Ca4TaNbP6 (C2)

Ca4TaNbP6 was built from Mg2TaN3 (C2/c; itself a constructed crystal) by replacing 50% of the Ta by Nb in an ordered pattern, then replacing Mg by Ca, then replacing N by P.

Our DFT code relaxed the cell in r2SCAN, with our DFT code's soft PAW datasets, plane waves to 500 eV, Gaussian smearing of 0.1 eV. That geometry also served for the hybrid HSE06 (our DFT code) and LDA (VASP). A copy was also relaxed with PBEsol (our DFT code).

Computing times, on virtual CPUs of a shared AMD EPYC server
Method | k-points | One run
r2SCAN (our DFT code) | 5×5×5 | 2.2 min on 1 CPU
r2SCAN (VASP) | 5×5×5 | not given
PBEsol (our DFT code) | 5×5×5 | 95 s on 1 CPU
LDA (VASP) | 5×5×5 | not given
MGGAC (VASP) | 5×5×5 | not given
HSE06 (our DFT code) | 5×5×5 | 2.7 min on 6 CPUs
One run is the wall time to compute the 12-atom cell from scratch, at fixed geometry with those k-points, plus any analysis of its bands, orbitals and charges, which differs between methods.

The formation energy's elemental references include orthorhombic P. HSE06 tends to make a metal's bands too wide and its moments too large, so a GGA is often nearer to measurement. The density of states is a broadened average over interpolated bands, and can be 20% or more from the value at the Fermi level itself.

The crystal is monoclinic (C2). Its primitive cell in extended XYZ format, in Å:
12
Lattice="6.0742 -4.0464 0.1788 6.0742 4.0464 0.1788 -3.2006 0 6.2194" pbc="T T T"
P 5.274 -3.027 1.734
P 3.674 3.024 4.843
P 7.635 -0.5 0.643
P 1.326 0.504 5.924
P 2.913 -0.5 2.824
P 6.021 0.504 3.763
Ca 1.797 0.698 0.525
Ca 7.158 -0.698 6.049
Ca 8.751 0.698 2.942
Ca 0.189 -0.698 3.637
Nb 5.274 -0.654 1.734
Ta 3.674 0.646 4.843

Property | r2SCAN | HSE06 | PBEsol | LDA
Formation energy (eV/atom) | −1.000 | n/a | −0.818 | n/a
Volume per atom (Å³) | 25.86 | n/a | 25.04 | n/a
Density of states within 0.4 eV of E_F (states/eV per atom) | 0.13 | 0.09 | 0.18 | 0.18

It has no band gap in r2SCAN, and the states at the Fermi level are mainly Nb d and P p. It has none in HSE06 either.